Relaxed surfaces of CdFe2 (Fd-3m)

Miller indices refer to the conventional cell with roughly a = 7.0 Å. A slab's termination, or an adsorbate's site, needn't be the most stable one. Unless it was free, the lattice is the bulk crystal's, which may come from another functional.

A (111) slab (12 Cd and 24 Fe atoms, net moment 65.2 μB), relaxed in r2SCAN:
36
Lattice="5.0042 0 0 0 8.6676 0 0 0 26.6378" pbc="T T F"
Fe 3.753 2.135 7.351
Cd 1.251 3.552 7.841
Cd 3.753 7.974 7.885
Fe 0 1.438 9.241
Fe 2.502 1.438 9.241
Fe 3.753 3.61 9.2
Fe 2.505 5.775 9.17
Fe 5.001 5.775 9.17
Fe 1.251 7.949 9.225
Cd 1.251 3.613 10.792
Cd 3.753 7.946 10.823
Fe 3.753 5.09 11.228
Fe 1.251 0.688 11.286
Cd 3.753 2.175 11.791
Cd 1.251 6.492 11.783
Fe 2.509 0.001 13.331
Fe 4.997 0.001 13.331
Fe 1.251 2.167 13.319
Fe 2.509 4.333 13.307
Fe 4.997 4.333 13.307
Fe 3.753 6.501 13.319
Cd 3.753 2.158 14.847
Cd 1.251 6.51 14.854
Fe 1.251 3.646 15.351
Fe 3.753 7.911 15.409
Cd 1.251 0.721 15.846
Cd 3.753 5.056 15.815
Fe 3.753 0.724 17.437
Fe 0 2.896 17.397
Fe 2.502 2.896 17.397
Fe 1.251 5.053 17.413
Fe 2.505 7.227 17.467
Fe 5.001 7.227 17.467
Cd 1.251 0.781 18.797
Cd 3.753 5.028 18.753
Fe 3.753 2.198 19.287

A (111) slab (6 Cd and 12 Fe atoms, net moment 32.6 μB), relaxed in r2SCAN with the first 8 atoms held:
18
Lattice="5.0042 0 0 -2.5021 4.3338 0 0 0 26.127" pbc="T T F"
Cd -1.251 3.611 10.765
Fe 3.753 0.722 11.276
Cd 1.251 2.167 11.787
Fe 0 0 13.319
Fe 2.502 0 13.319
Fe -1.251 2.167 13.319
Cd 1.251 2.167 14.851
Fe -1.251 3.611 15.362
Fe 1.251 2.167 7.314
Cd -1.251 3.611 7.792
Fe -0.002 1.443 9.203
Fe 2.504 1.443 9.203
Fe 1.251 3.614 9.203
Cd 3.753 0.722 15.813
Fe 1.251 0.717 17.422
Fe -0.004 2.892 17.422
Fe 2.506 2.892 17.422
Cd 3.753 0.722 18.749

A (311) slab (20 Cd and 40 Fe atoms, net moment 110.6 μB), relaxed in r2SCAN:
60
Lattice="8.6676 0 0 2.8892 9.5823 0 0 0 25.049" pbc="T T F"
Fe 5.059 5.004 7.335
Cd 8.023 1.503 8.067
Cd 9.478 6.286 8.065
Fe 2.152 1.97 8.301
Fe 7.246 4.35 8.289
Fe 2.944 4.379 8.306
Fe 3.653 6.712 8.296
Fe 8.729 9.129 8.336
Fe 4.329 9.154 8.309
Cd 5.059 2.443 8.492
Cd 6.483 7.144 8.482
Fe 9.409 3.673 9.305
Fe 10.847 8.509 9.268
Cd 3.632 0.213 10.078
Cd 5.068 5.006 10.205
Fe 6.488 0.66 10.369
Fe 2.885 3.026 10.371
Fe 7.216 3.056 10.363
Fe 7.935 5.445 10.358
Fe 8.656 7.843 10.363
Fe 4.349 7.858 10.366
Cd 0.712 1.082 10.715
Cd 2.176 5.889 10.686
Fe 6.508 7.2 11.436
Fe 5.052 2.379 11.462
Cd 9.376 3.708 12.242
Cd 10.826 8.498 12.26
Fe 2.887 1.733 12.52
Fe 7.218 1.753 12.53
Fe 3.611 4.138 12.525
Fe 4.336 6.543 12.529
Fe 8.673 6.523 12.519
Fe 5.056 8.929 12.525
Cd 6.514 4.568 12.807
Cd 7.954 9.36 12.789
Fe 0.715 1.075 13.613
Fe 2.171 5.896 13.587
Cd 6.511 7.194 14.334
Cd 5.047 2.387 14.363
Fe 2.873 0.417 14.684
Fe 7.235 0.433 14.686
Fe 7.956 2.831 14.691
Fe 4.338 5.25 14.678
Fe 8.674 5.22 14.686
Fe 9.403 7.616 14.68
Cd 2.155 3.27 14.844
Cd 3.591 8.062 14.971
Fe 6.482 4.602 15.744
Fe 7.932 9.349 15.781
Cd 0.74 1.131 16.567
Cd 2.163 5.833 16.557
Fe 4.279 3.897 16.743
Fe 5.071 6.305 16.748
Fe 5.783 8.704 16.74
Fe 10.051 8.729 16.713
Fe 3.57 1.563 16.753
Fe 8.644 3.926 16.76
Cd 6.412 1.989 16.984
Cd 7.867 6.773 16.982
Fe 2.164 3.272 17.714

A (110) slab (10 Cd and 20 Fe atoms, net moment 54.9 μB), relaxed in r2SCAN with the first 12 atoms held:
30
Lattice="5.0042 0 0 0 7.077 0 0 0 25.6395" pbc="T T F"
Fe 3.753 1.769 10.943
Fe 1.251 5.308 10.943
Cd 1.251 0.885 12.194
Fe 0 3.539 12.194
Fe 2.502 3.539 12.194
Cd 3.753 6.192 12.194
Fe 3.753 1.769 13.445
Fe 1.251 5.308 13.445
Fe 0 0 14.696
Fe 2.502 0 14.696
Cd 1.251 2.654 14.696
Cd 3.753 4.423 14.696
Cd 1.251 0.951 7.262
Fe 0 3.539 7.263
Fe 2.502 3.539 7.263
Cd 3.753 6.126 7.262
Fe 3.753 1.764 8.424
Fe 1.251 5.313 8.424
Fe 0 0 9.706
Fe 2.502 0 9.706
Cd 1.251 2.662 9.732
Cd 3.753 4.415 9.732
Fe 3.753 1.726 15.985
Fe 1.251 5.351 15.985
Cd 1.251 0.958 17.231
Fe 0 3.539 17.191
Fe 2.502 3.539 17.191
Cd 3.753 6.119 17.231
Fe 3.753 1.82 18.349
Fe 1.251 5.257 18.349

A (331) slab (28 Cd and 56 Fe atoms, net moment 153 μB), relaxed in r2SCAN:
84
Lattice="10.0084 0 0 2.5021 10.9064 0 0 0 25.7451" pbc="T T F"
Fe 3.752 2.572 7.383
Cd 3.757 7.088 7.592
Cd 8.751 7.132 7.572
Fe 7.509 4.642 8.039
Fe 10.007 4.642 8.035
Fe 2.509 4.547 8.059
Fe 4.997 4.548 8.06
Fe 3.755 9.963 8.085
Fe 8.755 9.975 8.089
Cd 1.222 2.059 8.592
Cd 6.287 2.062 8.593
Fe 6.27 6.563 8.84
Fe 11.243 6.566 8.822
Cd 3.753 0.211 9.01
Cd 8.758 0.238 9.01
Fe 3.754 3.139 9.648
Fe 8.758 3.158 9.594
Fe 2.493 8.614 9.597
Fe 5.011 8.612 9.601
Fe 7.495 8.617 9.6
Fe 10.019 8.617 9.596
Cd 3.752 5.995 10.305
Cd 8.758 6.022 10.301
Fe 3.743 10.634 10.385
Fe 8.768 10.641 10.386
Cd 1.254 4.28 10.672
Cd 6.253 4.282 10.676
Fe 7.514 1.715 11.242
Fe 10.002 1.712 11.239
Fe 6.252 7.155 11.238
Fe 11.263 7.162 11.23
Fe 2.507 1.707 11.267
Fe 5 1.708 11.268
Cd 11.26 10.039 11.84
Cd 6.255 10.037 11.851
Fe 8.761 3.727 12.032
Fe 3.751 3.705 12.095
Cd 8.749 8.341 12.248
Cd 3.762 8.338 12.25
Fe 1.251 0.287 12.873
Fe 6.255 0.287 12.873
Fe 2.502 5.74 12.873
Fe 5.004 5.743 12.88
Fe 7.506 5.74 12.873
Fe 10.009 5.738 12.865
Cd 1.242 3.143 13.495
Cd 6.264 3.14 13.497
Fe 6.252 7.754 13.713
Fe 11.262 7.775 13.65
Cd 3.753 1.442 13.905
Cd 8.758 1.444 13.894
Fe 3.75 4.319 14.515
Fe 8.761 4.326 14.507
Fe 2.497 9.774 14.478
Fe 5.01 9.768 14.506
Fe 7.499 9.766 14.503
Fe 10.013 9.772 14.477
Cd 3.75 7.2 15.073
Cd 8.759 7.198 15.069
Fe 1.261 0.846 15.36
Fe 6.245 0.839 15.359
Cd 6.255 5.459 15.444
Cd 11.261 5.485 15.44
Fe 2.511 2.867 16.148
Fe 4.993 2.863 16.149
Fe 7.517 2.863 16.145
Fe 10.002 2.868 16.144
Fe 11.259 8.342 16.097
Fe 6.254 8.322 16.151
Cd 3.753 0.336 16.735
Cd 8.758 0.364 16.735
Fe 3.769 4.915 16.923
Fe 8.743 4.917 16.905
Cd 3.782 9.422 17.153
Cd 8.726 9.419 17.152
Fe 1.249 1.517 17.66
Fe 6.257 1.505 17.656
Fe 5.006 6.838 17.711
Fe 7.503 6.838 17.706
Fe 2.495 6.934 17.686
Fe 10.015 6.932 17.685
Cd 6.261 4.348 18.173
Cd 1.247 4.393 18.153
Fe 11.261 8.909 18.362

A (100) slab (12 Cd and 24 Fe atoms, net moment 66.7 μB), relaxed in r2SCAN:
36
Lattice="5.0042 0 0 0 10.0084 0 0 0 24.9955" pbc="T T F"
Fe 1.279 6.257 7.304
Fe 3.725 6.257 7.304
Cd 2.502 3.848 8.122
Cd 2.502 8.666 8.108
Fe 0 5.018 8.939
Fe 0 7.505 8.933
Fe 0 2.568 8.975
Fe 0 9.95 8.964
Cd 2.502 1.253 9.727
Cd 2.502 6.262 9.956
Fe 1.244 3.712 10.725
Fe 3.76 3.712 10.725
Fe 1.247 8.806 10.707
Fe 3.757 8.806 10.707
Cd 0 1.251 11.614
Cd 0 6.263 11.61
Fe 2.502 0 12.498
Fe 2.502 2.488 12.475
Fe 2.502 5.004 12.498
Fe 2.502 7.521 12.52
Cd 0 3.745 13.386
Cd 0 8.758 13.382
Fe 1.247 1.202 14.289
Fe 3.757 1.202 14.289
Fe 1.244 6.296 14.27
Fe 3.76 6.296 14.27
Cd 2.502 3.746 15.04
Cd 2.502 8.756 15.268
Fe 0 0.058 16.031
Fe 0 7.441 16.02
Fe 0 2.504 16.063
Fe 0 4.99 16.056
Cd 2.502 1.342 16.887
Cd 2.502 6.16 16.873
Fe 1.279 3.751 17.691
Fe 3.725 3.751 17.691

A (211) slab (16 Cd and 32 Fe atoms, net moment 87.7 μB), relaxed in r2SCAN with the first 16 atoms held:
48
Lattice="5.0042 0 0 0 12.2578 0 0 0 25.9367" pbc="T T F"
Cd 3.753 0.511 11.524
Fe 1.251 2.043 11.524
Cd 3.753 3.575 11.524
Fe 3.753 8.172 11.524
Fe 0 6.129 12.246
Fe 2.502 6.129 12.246
Fe 1.251 4.086 12.968
Cd 1.251 8.683 12.968
Fe 3.753 10.215 12.968
Cd 1.251 11.747 12.968
Fe 0 2.043 13.691
Fe 2.502 2.043 13.691
Fe 3.753 0 14.413
Cd 3.753 4.597 14.413
Fe 1.251 6.129 14.413
Cd 3.753 7.661 14.413
Fe 1.251 8.152 7.321
Cd 1.251 3.701 7.375
Fe 0.023 6.182 7.985
Fe 2.479 6.182 7.985
Cd 3.753 8.734 8.47
Fe 3.753 4.086 8.622
Fe 1.251 10.215 8.674
Cd 3.753 11.794 8.693
Fe 2.503 2.026 9.307
Fe 5.003 2.026 9.307
Fe 1.251 0.009 10.059
Fe 3.753 6.117 10.066
Cd 1.251 7.672 10.139
Cd 1.251 4.598 10.154
Fe 0.004 10.208 10.76
Fe 2.498 10.208 10.76
Fe 2.503 10.22 15.159
Fe 5.003 10.22 15.159
Cd 1.251 0.485 15.847
Cd 1.251 3.58 15.795
Fe 3.753 2.001 15.878
Fe 1.251 8.174 15.905
Fe 2.507 6.138 16.602
Fe 4.999 6.138 16.602
Fe 1.251 10.194 17.224
Fe 3.753 4.033 17.326
Cd 3.753 8.63 17.273
Cd 3.753 11.758 17.325
Fe 2.505 2.011 17.955
Fe 5.002 2.011 17.955
Cd 1.251 4.518 18.58
Fe 3.753 6.027 18.623

A (210) slab (28 Cd and 56 Fe atoms, net moment 154.6 μB), relaxed in r2SCAN:
84
Lattice="8.6676 0 0 -2.8892 12.9208 0 0 0 25.4573" pbc="T T F"
Fe 3.667 0.287 7.324
Fe 7.909 0.323 7.339
Cd 0.033 4.856 7.749
Cd 2.956 11.337 7.664
Fe 5.786 1.258 8.026
Fe 5.763 11.032 8.033
Fe 2.877 4.504 8.077
Fe 0 7.708 8.099
Cd 5.763 4.136 8.411
Cd -0.013 10.558 8.356
Fe 3.631 2.268 8.751
Fe 7.956 2.259 8.79
Fe 2.203 8.736 8.784
Fe 6.536 8.709 8.768
Cd 1.467 0.383 9.061
Cd 4.383 6.842 9.147
Fe 1.462 3.222 9.507
Fe -1.443 6.459 9.536
Fe 4.357 9.688 9.518
Fe 1.426 12.915 9.563
Cd 1.493 6.163 9.977
Cd 4.324 12.605 10.045
Fe 3.61 4.233 10.341
Fe 2.143 10.637 10.323
Fe -2.171 10.665 10.311
Fe -0.73 4.193 10.376
Cd 5.759 2.253 10.78
Cd -0.007 8.733 10.791
Fe -0.013 1.939 11.138
Fe 2.877 8.395 11.115
Fe -0.013 11.634 11.147
Fe 5.779 5.171 11.16
Cd 2.866 1.615 11.527
Cd 5.779 8.08 11.539
Fe -0.722 6.161 11.907
Fe -2.167 12.598 11.928
Fe 2.148 12.583 11.947
Fe 3.614 6.146 11.952
Cd 1.439 4.195 12.313
Cd 4.327 10.64 12.32
Fe 7.218 0.647 12.733
Fe 4.334 3.876 12.729
Fe 1.449 7.105 12.725
Fe -1.445 10.337 12.729
Cd 7.228 3.557 13.144
Cd 1.451 10.034 13.137
Fe 5.054 1.606 13.506
Fe -0.722 8.075 13.529
Fe 3.631 8.09 13.51
Fe 0.722 1.592 13.551
Cd 5.801 6.137 13.931
Cd 0 12.593 13.919
Fe 2.889 2.581 14.298
Fe 0.013 5.814 14.319
Fe 5.792 9.039 14.31
Fe 2.901 12.278 14.342
Cd 2.909 5.5 14.677
Cd 5.786 11.94 14.666
Fe 5.058 3.519 15.116
Fe 0.73 3.56 15.081
Fe -0.719 10.008 15.146
Fe 3.635 10.036 15.134
Cd 1.455 8.068 15.412
Cd 7.174 1.589 15.481
Fe 1.443 1.293 15.922
Fe 4.352 7.759 15.894
Fe 1.421 10.985 15.939
Fe 7.205 4.531 15.951
Cd 4.285 0.91 16.31
Cd -1.467 7.37 16.396
Fe 0.712 5.494 16.668
Fe 5.036 5.485 16.706
Fe 3.575 11.937 16.673
Fe -0.758 11.964 16.689
Cd 2.905 3.616 17.046
Cd 5.791 10.115 17.102
Fe 0 0.044 17.359
Fe 5.79 3.248 17.38
Fe 2.882 6.495 17.432
Fe 0.015 9.641 17.425
Cd -0.033 2.897 17.709
Cd 2.822 9.336 17.794
Fe 0.759 7.429 18.118
Fe 5.001 7.465 18.133
